Relaxed structures: ZrS3 on TeO2

In the stack, the two sheets are strained by up to about 3% to share a cell.

The stack (O48S54Te24Zr18), relaxed in r2SCAN+rVV10:
144
Lattice="11.038 0 0 -0.0132 15.5038 0 0 0 26.9668" pbc="T T F"
O 5.145 3.583 6.997
O 10.664 3.583 6.996
O 2.385 4.171 6.997
O 7.904 4.17 6.996
O 5.139 8.75 6.993
O 10.659 8.751 6.993
O 2.38 9.336 6.995
O 7.898 9.336 6.995
O 5.136 13.918 6.992
O 10.653 13.917 6.992
O 2.376 14.504 6.992
O 7.895 14.505 6.993
Te 3.453 2.682 7.548
Te 8.971 2.681 7.547
Te 3.448 7.849 7.549
Te 6.206 10.238 7.548
Te 3.444 13.017 7.549
Te 8.961 13.017 7.547
Te 0.683 15.405 7.546
Te 6.201 15.405 7.548
Te 0.691 5.069 7.553
Te 6.212 5.071 7.552
Te 8.967 7.851 7.552
Te 0.688 10.238 7.55
O 4.559 0.706 8.646
O 10.08 0.714 8.645
O 1.795 1.873 8.648
O 7.321 1.877 8.646
O 1.793 7.044 8.65
O 4.544 11.046 8.646
O 10.07 11.044 8.647
O 7.302 12.212 8.647
O 4.561 5.879 8.654
O 10.071 5.877 8.653
O 7.314 7.037 8.656
O 1.791 12.208 8.651
O 3.718 3.294 9.329
O 9.239 3.299 9.329
O 0.957 4.453 9.333
O 6.481 4.454 9.333
O 3.714 8.465 9.33
O 9.236 8.465 9.332
O 0.953 9.623 9.333
O 6.468 9.623 9.328
O 3.712 13.635 9.329
O 9.226 13.631 9.327
O 0.949 14.791 9.325
O 6.469 14.79 9.329
Te 4.825 0.094 10.427
Te 10.34 0.092 10.425
Te 2.064 2.482 10.428
Te 7.586 2.497 10.425
Te 4.822 5.26 10.435
Te 10.338 5.261 10.433
Te 2.057 7.658 10.431
Te 7.574 7.655 10.437
Te 4.808 10.429 10.425
Te 10.333 10.432 10.428
Te 2.053 12.828 10.431
Te 7.57 12.821 10.428
O 3.126 0.982 10.968
O 8.653 1.006 10.972
O 0.376 1.574 10.987
O 5.888 1.597 10.957
O 3.125 6.164 10.971
O 8.645 6.167 10.998
O 0.366 6.756 10.971
O 5.883 6.752 10.993
O 3.117 11.337 10.985
O 8.627 11.318 10.96
O 0.348 11.939 10.972
O 5.873 11.922 10.971
S 9.007 3.885 14.041
S 4.615 13.195 14.047
S 1.642 14.231 14.049
S 7.775 0.44 14.071
S 5.831 1.133 14.102
S 2.883 2.185 14.073
S 0.936 2.876 14.079
S 7.064 4.578 14.055
S 4.096 5.613 14.068
S 2.158 6.312 14.078
S 10.233 7.337 14.068
S 8.29 8.031 14.062
S 5.333 9.069 14.052
S 3.382 9.749 14.061
S 0.425 10.77 14.074
S 9.524 11.476 14.09
S 6.561 12.511 14.084
S 10.734 14.921 14.069
Zr 1.301 0.797 15.631
Zr 7.429 2.508 15.635
Zr 2.522 4.244 15.643
Zr 8.652 5.958 15.623
Zr 3.75 7.682 15.629
Zr 9.878 9.404 15.64
Zr 4.968 11.131 15.627
Zr 0.07 12.846 15.635
Zr 6.191 14.574 15.642
S 9.884 1.652 16.519
S 4.978 3.376 16.521
S 0.069 5.1 16.519
S 6.203 6.82 16.517
S 1.296 8.543 16.524
S 7.422 10.266 16.519
S 2.52 11.989 16.517
S 8.65 13.712 16.521
S 3.74 15.434 16.52
S 6.822 0.791 17.504
S 1.912 2.512 17.497
S 8.047 4.237 17.489
S 3.14 5.967 17.501
S 9.266 7.676 17.493
S 4.361 9.405 17.489
S 10.495 11.129 17.499
S 5.582 12.847 17.496
S 0.679 14.574 17.491
Zr 4.37 1.651 18.383
Zr 10.499 3.375 18.382
Zr 5.591 5.096 18.38
Zr 0.685 6.819 18.384
Zr 6.815 8.542 18.38
Zr 1.908 10.265 18.382
Zr 8.037 11.988 18.381
Zr 3.133 13.71 18.38
Zr 9.261 15.431 18.382
S 2.785 0.272 19.949
S 10.862 1.303 19.944
S 8.918 1.995 19.95
S 5.957 3.032 19.947
S 1.047 4.751 19.949
S 7.177 6.472 19.945
S 5.233 7.163 19.948
S 2.274 8.198 19.946
S 8.4 9.92 19.945
S 6.455 10.607 19.949
S 3.494 11.643 19.945
S 9.626 13.361 19.945
S 4.716 15.085 19.947
S 4.011 3.718 19.952
S 10.14 5.441 19.954
S 0.327 8.884 19.952
S 1.55 12.334 19.95
S 7.682 14.053 19.955
